Relaxed surfaces of PdCuO2 (Pmmm)

Miller indices refer to the conventional cell with roughly a = 11.9 Å, b = 3.0 Å, c = 5.2 Å. A slab's termination, or an adsorbate's site, needn't be the most stable one. Unless it was free, the lattice is the bulk crystal's, which may come from another functional.

A (100) slab (16 Cu, 32 O and 16 Pd atoms), relaxed in RPBE with the first 46 atoms held:
64
Lattice="6.138 0 0 0.038 10.6093 0 0 0 26.548" pbc="T T F"
Cu 4.458 8.166 6.125
Cu 3.278 10.4 6.125
Pd 0.033 0.053 7.536
O 4.248 0.704 7.527
O 0.415 2.027 7.541
O 1.147 5.929 7.541
O 3.453 7.253 7.529
Pd 1.53 7.903 7.536
O 5.771 8.65 7.476
O 1.968 9.916 7.478
Pd 4.646 2.699 7.643
O 2.718 3.289 7.585
O 4.982 4.668 7.585
Pd 3.055 5.258 7.643
Cu 3.069 0 8.97
Cu 1.544 2.652 8.97
Cu 0.019 5.305 8.97
Cu 4.632 7.957 8.97
Cu 0 0 10.449
O 4.25 0.672 10.43
O 0.363 1.98 10.43
Cu 4.613 2.652 10.449
O 2.725 3.325 10.43
O 4.976 4.632 10.43
Cu 3.088 5.305 10.449
O 1.2 5.977 10.43
O 3.451 7.285 10.43
Cu 1.563 7.957 10.449
O 5.813 8.629 10.43
O 1.926 9.937 10.43
Pd 3.069 0 11.969
Pd 1.544 2.652 11.969
Pd 0.019 5.305 11.969
Pd 4.632 7.957 11.969
Pd 0 0 13.564
O 4.211 0.657 13.564
O 0.402 1.996 13.564
Pd 4.613 2.652 13.564
O 2.686 3.309 13.564
O 5.015 4.648 13.564
Pd 3.088 5.305 13.564
O 1.161 5.961 13.564
O 3.49 7.3 13.564
Pd 1.563 7.957 13.564
O 5.774 8.614 13.564
O 1.965 9.953 13.564
Pd 1.544 2.634 15.162
Pd 0.019 5.322 15.162
Pd 4.635 7.977 15.195
Pd 3.105 10.589 15.195
Cu 1.587 8.021 16.541
Cu 6.154 10.543 16.541
O 4.302 0.642 16.615
Cu 4.572 2.569 16.596
Cu 3.131 5.385 16.595
O 3.4 7.313 16.614
O 5.886 8.647 16.608
O 1.855 9.918 16.609
O 0.282 1.868 16.665
O 2.779 3.399 16.678
O 4.923 4.556 16.678
O 1.282 6.087 16.665
Cu 1.397 2.85 17.864
Cu 0.181 5.083 17.858

A (100) slab (16 Cu, 32 O and 16 Pd atoms), relaxed in RPBE with the first 46 atoms held:
64
Lattice="6.138 0 0 0.038 10.6093 0 0 0 26.548" pbc="T T F"
Cu 1.394 2.858 6.182
Cu 0.174 5.09 6.183
O 0.287 1.875 7.39
O 2.779 3.402 7.372
O 4.922 4.557 7.372
O 1.275 6.082 7.389
O 4.307 0.648 7.464
Cu 4.575 2.574 7.462
Cu 3.126 5.384 7.462
O 3.393 7.309 7.465
Cu 1.582 8.021 7.533
O 5.882 8.644 7.473
O 1.857 9.923 7.473
Cu 6.156 10.546 7.533
Pd 3.069 0 8.888
Pd 1.544 2.652 8.888
Pd 0.019 5.305 8.888
Pd 4.632 7.957 8.888
Pd 0 0 10.484
O 4.211 0.657 10.484
O 0.402 1.996 10.484
Pd 4.613 2.652 10.484
O 2.686 3.309 10.484
O 5.015 4.648 10.484
Pd 3.088 5.305 10.484
O 1.161 5.961 10.484
O 3.49 7.3 10.484
Pd 1.563 7.957 10.484
O 5.774 8.614 10.484
O 1.965 9.953 10.484
Pd 3.069 0 12.079
Pd 1.544 2.652 12.079
Pd 0.019 5.305 12.079
Pd 4.632 7.957 12.079
Cu 0 0 13.599
O 4.25 0.672 13.618
O 0.363 1.98 13.618
Cu 4.613 2.652 13.599
O 2.725 3.325 13.618
O 4.976 4.632 13.618
Cu 3.088 5.305 13.599
O 1.2 5.977 13.618
O 3.451 7.285 13.618
Cu 1.563 7.957 13.599
O 5.813 8.629 13.618
O 1.926 9.937 13.618
Cu 1.557 2.644 15.105
Cu 6.144 5.312 15.105
Cu 4.623 7.969 15.075
Cu 3.116 10.597 15.075
Pd 4.649 2.698 16.417
Pd 3.052 5.257 16.417
Pd 0.036 0.051 16.517
O 4.252 0.7 16.519
O 0.419 2.024 16.524
O 2.725 3.286 16.486
O 4.976 4.669 16.486
O 1.144 5.932 16.524
O 3.45 7.255 16.519
Pd 1.528 7.904 16.517
O 5.769 8.65 16.57
O 1.971 9.914 16.57
Cu 4.46 8.166 17.924
Cu 3.281 10.397 17.924

A (100) slab with CO added as an adsorbate (1 C, 16 Cu, 33 O and 16 Pd atoms, net moment 0.3 μB), relaxed in RPBE with the first 46 atoms held:
66
Lattice="6.138 0 0 0.038 10.6093 0 0 0 26.548" pbc="T T F"
Cu 1.394 2.858 6.182
Cu 0.174 5.09 6.183
O 0.287 1.875 7.39
O 2.779 3.402 7.372
O 4.922 4.557 7.372
O 1.275 6.082 7.389
O 4.307 0.648 7.464
Cu 4.575 2.574 7.462
Cu 3.126 5.384 7.462
O 3.393 7.309 7.465
Cu 1.582 8.021 7.533
O 5.882 8.644 7.473
O 1.857 9.923 7.473
Cu 6.156 10.546 7.533
Pd 3.069 0 8.888
Pd 1.544 2.652 8.888
Pd 0.019 5.305 8.888
Pd 4.632 7.957 8.888
Pd 0 0 10.484
O 4.211 0.657 10.484
O 0.402 1.996 10.484
Pd 4.613 2.652 10.484
O 2.686 3.309 10.484
O 5.015 4.648 10.484
Pd 3.088 5.305 10.484
O 1.161 5.961 10.484
O 3.49 7.3 10.484
Pd 1.563 7.957 10.484
O 5.774 8.614 10.484
O 1.965 9.953 10.484
Pd 3.069 0 12.079
Pd 1.544 2.652 12.079
Pd 0.019 5.305 12.079
Pd 4.632 7.957 12.079
Cu 0 0 13.599
O 4.25 0.672 13.618
O 0.363 1.98 13.618
Cu 4.613 2.652 13.599
O 2.725 3.325 13.618
O 4.976 4.632 13.618
Cu 3.088 5.305 13.599
O 1.2 5.977 13.618
O 3.451 7.285 13.618
Cu 1.563 7.957 13.599
O 5.813 8.629 13.618
O 1.926 9.937 13.618
Cu 1.554 2.65 15.057
Cu 0.029 5.318 15.123
Cu 4.626 7.956 15.071
Cu 3.093 10.604 15.075
O 0.474 1.936 16.547
Pd 4.688 2.698 16.455
O 2.734 3.256 16.506
O 5.021 4.673 16.538
Pd 3.097 5.29 16.459
O 1.194 5.972 16.532
O 3.496 7.309 16.535
Pd 1.545 7.951 16.512
Pd 6.1 10.591 16.501
O 4.138 0.727 16.563
O 5.725 8.575 16.58
O 1.905 9.998 16.555
Cu 2.309 1.338 17.328
Cu 4.649 7.802 18.081
C 4.691 7.66 19.849
O 4.711 7.568 20.996

A (100) slab with CO added as an adsorbate (1 C, 16 Cu, 33 O and 16 Pd atoms), relaxed in RPBE with the first 46 atoms held:
66
Lattice="6.138 0 0 0.038 10.6093 0 0 0 26.548" pbc="T T F"
Cu 1.394 2.858 6.182
Cu 0.174 5.09 6.183
O 0.287 1.875 7.39
O 2.779 3.402 7.372
O 4.922 4.557 7.372
O 1.275 6.082 7.389
O 4.307 0.648 7.464
Cu 4.575 2.574 7.462
Cu 3.126 5.384 7.462
O 3.393 7.309 7.465
Cu 1.582 8.021 7.533
O 5.882 8.644 7.473
O 1.857 9.923 7.473
Cu 6.156 10.546 7.533
Pd 3.069 0 8.888
Pd 1.544 2.652 8.888
Pd 0.019 5.305 8.888
Pd 4.632 7.957 8.888
Pd 0 0 10.484
O 4.211 0.657 10.484
O 0.402 1.996 10.484
Pd 4.613 2.652 10.484
O 2.686 3.309 10.484
O 5.015 4.648 10.484
Pd 3.088 5.305 10.484
O 1.161 5.961 10.484
O 3.49 7.3 10.484
Pd 1.563 7.957 10.484
O 5.774 8.614 10.484
O 1.965 9.953 10.484
Pd 3.069 0 12.079
Pd 1.544 2.652 12.079
Pd 0.019 5.305 12.079
Pd 4.632 7.957 12.079
Cu 0 0 13.599
O 4.25 0.672 13.618
O 0.363 1.98 13.618
Cu 4.613 2.652 13.599
O 2.725 3.325 13.618
O 4.976 4.632 13.618
Cu 3.088 5.305 13.599
O 1.2 5.977 13.618
O 3.451 7.285 13.618
Cu 1.563 7.957 13.599
O 5.813 8.629 13.618
O 1.926 9.937 13.618
Cu 3.063 0.005 15.075
Cu 1.55 2.647 15.104
Cu 6.156 5.312 15.103
Cu 4.639 7.951 15.075
Pd 4.632 2.693 16.413
Pd 3.08 5.273 16.414
Pd 0.017 0.042 16.478
O 4.21 0.689 16.531
O 0.399 2.01 16.513
O 2.715 3.306 16.484
O 4.997 4.658 16.489
O 1.174 5.953 16.509
O 3.5 7.274 16.542
Pd 1.56 7.92 16.478
O 5.781 8.615 16.554
O 1.967 9.953 16.564
Cu 4.47 8.277 17.994
Cu 3.342 10.331 17.992
C 3.528 9.093 19.419
O 3.199 8.928 20.53

A (100) slab (16 Cu, 32 O and 16 Pd atoms, net moment 0.3 μB), relaxed in RPBE with the first 46 atoms held:
64
Lattice="6.138 0 0 0.038 10.6093 0 0 0 26.548" pbc="T T F"
Cu 1.394 2.858 6.182
Cu 0.174 5.09 6.183
O 0.287 1.875 7.39
O 2.779 3.402 7.372
O 4.922 4.557 7.372
O 1.275 6.082 7.389
O 4.307 0.648 7.464
Cu 4.575 2.574 7.462
Cu 3.126 5.384 7.462
O 3.393 7.309 7.465
Cu 1.582 8.021 7.533
O 5.882 8.644 7.473
O 1.857 9.923 7.473
Cu 6.156 10.546 7.533
Pd 3.069 0 8.888
Pd 1.544 2.652 8.888
Pd 0.019 5.305 8.888
Pd 4.632 7.957 8.888
Pd 0 0 10.484
O 4.211 0.657 10.484
O 0.402 1.996 10.484
Pd 4.613 2.652 10.484
O 2.686 3.309 10.484
O 5.015 4.648 10.484
Pd 3.088 5.305 10.484
O 1.161 5.961 10.484
O 3.49 7.3 10.484
Pd 1.563 7.957 10.484
O 5.774 8.614 10.484
O 1.965 9.953 10.484
Pd 3.069 0 12.079
Pd 1.544 2.652 12.079
Pd 0.019 5.305 12.079
Pd 4.632 7.957 12.079
Cu 0 0 13.599
O 4.25 0.672 13.618
O 0.363 1.98 13.618
Cu 4.613 2.652 13.599
O 2.725 3.325 13.618
O 4.976 4.632 13.618
Cu 3.088 5.305 13.599
O 1.2 5.977 13.618
O 3.451 7.285 13.618
Cu 1.563 7.957 13.599
O 5.813 8.629 13.618
O 1.926 9.937 13.618
Cu 3.063 0.009 15.072
Cu 1.544 2.651 15.072
Cu 6.153 5.312 15.074
Cu 4.635 7.955 15.073
Pd 4.67 2.698 16.518
Pd 3.02 5.274 16.52
Pd 1.628 8.004 16.524
Pd 6.103 10.581 16.521
O 4.147 0.729 16.565
O 0.449 1.942 16.565
O 2.707 3.236 16.565
O 4.985 4.735 16.568
O 1.103 6.034 16.566
O 3.545 7.242 16.566
O 5.798 8.542 16.567
O 1.932 10.045 16.565
Cu 2.298 1.335 17.343
Cu 5.394 6.638 17.343

A (100) slab with CO2H added as an adsorbate (1 C, 16 Cu, 1 H, 34 O and 16 Pd atoms, net moment 0.5 μB), relaxed in RPBE with the first 46 atoms held:
68
Lattice="6.138 0 0 0.038 10.6093 0 0 0 26.548" pbc="T T F"
Cu 4.458 8.166 6.125
Cu 3.278 10.4 6.125
Pd 0.033 0.053 7.536
O 4.248 0.704 7.527
O 0.415 2.027 7.541
O 1.147 5.929 7.541
O 3.453 7.253 7.529
Pd 1.53 7.903 7.536
O 5.771 8.65 7.476
O 1.968 9.916 7.478
Pd 4.646 2.699 7.643
O 2.718 3.289 7.585
O 4.982 4.668 7.585
Pd 3.055 5.258 7.643
Cu 3.069 0 8.97
Cu 1.544 2.652 8.97
Cu 0.019 5.305 8.97
Cu 4.632 7.957 8.97
Cu 0 0 10.449
O 4.25 0.672 10.43
O 0.363 1.98 10.43
Cu 4.613 2.652 10.449
O 2.725 3.325 10.43
O 4.976 4.632 10.43
Cu 3.088 5.305 10.449
O 1.2 5.977 10.43
O 3.451 7.285 10.43
Cu 1.563 7.957 10.449
O 5.813 8.629 10.43
O 1.926 9.937 10.43
Pd 3.069 0 11.969
Pd 1.544 2.652 11.969
Pd 0.019 5.305 11.969
Pd 4.632 7.957 11.969
Pd 0 0 13.564
O 4.211 0.657 13.564
O 0.402 1.996 13.564
Pd 4.613 2.652 13.564
O 2.686 3.309 13.564
O 5.015 4.648 13.564
Pd 3.088 5.305 13.564
O 1.161 5.961 13.564
O 3.49 7.3 13.564
Pd 1.563 7.957 13.564
O 5.774 8.614 13.564
O 1.965 9.953 13.564
Pd 1.536 2.668 15.152
Pd 6.153 5.3 15.154
Pd 4.614 7.954 15.169
Pd 3.104 10.553 15.181
O 1.898 9.81 16.549
O 0.273 1.959 16.614
Cu 4.643 2.796 16.646
Cu 2.98 5.264 16.593
Cu 1.615 7.925 16.591
Cu 0.115 10.521 16.597
O 2.729 3.333 16.7
O 4.888 4.78 16.715
O 1.161 6.023 16.705
O 3.448 7.18 16.669
O 5.816 8.493 16.815
O 4.28 0.504 17.068
Cu 5.374 6.592 17.344
Cu 1.728 1.864 17.845
H 4.881 9.178 18.167
C 3.81 0.166 18.267
O 4.326 9.677 18.841
O 2.993 0.871 18.915

A (100) slab (16 Cu, 32 O and 16 Pd atoms), relaxed in RPBE with the first 46 atoms held:
64
Lattice="6.138 0 0 0.038 10.6093 0 0 0 26.548" pbc="T T F"
Cu 4.458 8.166 6.125
Cu 3.278 10.4 6.125
Pd 0.033 0.053 7.536
O 4.248 0.704 7.527
O 0.415 2.027 7.541
O 1.147 5.929 7.541
O 3.453 7.253 7.529
Pd 1.53 7.903 7.536
O 5.771 8.65 7.476
O 1.968 9.916 7.478
Pd 4.646 2.699 7.643
O 2.718 3.289 7.585
O 4.982 4.668 7.585
Pd 3.055 5.258 7.643
Cu 3.069 0 8.97
Cu 1.544 2.652 8.97
Cu 0.019 5.305 8.97
Cu 4.632 7.957 8.97
Cu 0 0 10.449
O 4.25 0.672 10.43
O 0.363 1.98 10.43
Cu 4.613 2.652 10.449
O 2.725 3.325 10.43
O 4.976 4.632 10.43
Cu 3.088 5.305 10.449
O 1.2 5.977 10.43
O 3.451 7.285 10.43
Cu 1.563 7.957 10.449
O 5.813 8.629 10.43
O 1.926 9.937 10.43
Pd 3.069 0 11.969
Pd 1.544 2.652 11.969
Pd 0.019 5.305 11.969
Pd 4.632 7.957 11.969
Pd 0 0 13.564
O 4.211 0.657 13.564
O 0.402 1.996 13.564
Pd 4.613 2.652 13.564
O 2.686 3.309 13.564
O 5.015 4.648 13.564
Pd 3.088 5.305 13.564
O 1.161 5.961 13.564
O 3.49 7.3 13.564
Pd 1.563 7.957 13.564
O 5.774 8.614 13.564
O 1.965 9.953 13.564
Pd 1.536 2.666 15.166
Pd 0.025 5.295 15.166
Pd 4.624 7.971 15.166
Pd 3.113 10.599 15.166
Cu 4.709 2.711 16.645
Cu 2.988 5.25 16.646
Cu 1.661 8.017 16.646
Cu 6.077 10.556 16.645
O 4.212 0.767 16.709
O 0.399 1.89 16.71
O 2.778 3.255 16.712
O 4.92 4.704 16.71
O 1.159 6.075 16.711
O 3.489 7.193 16.712
O 5.867 8.564 16.71
O 1.869 10.012 16.712
Cu 2.305 1.328 17.329
Cu 5.393 6.634 17.329
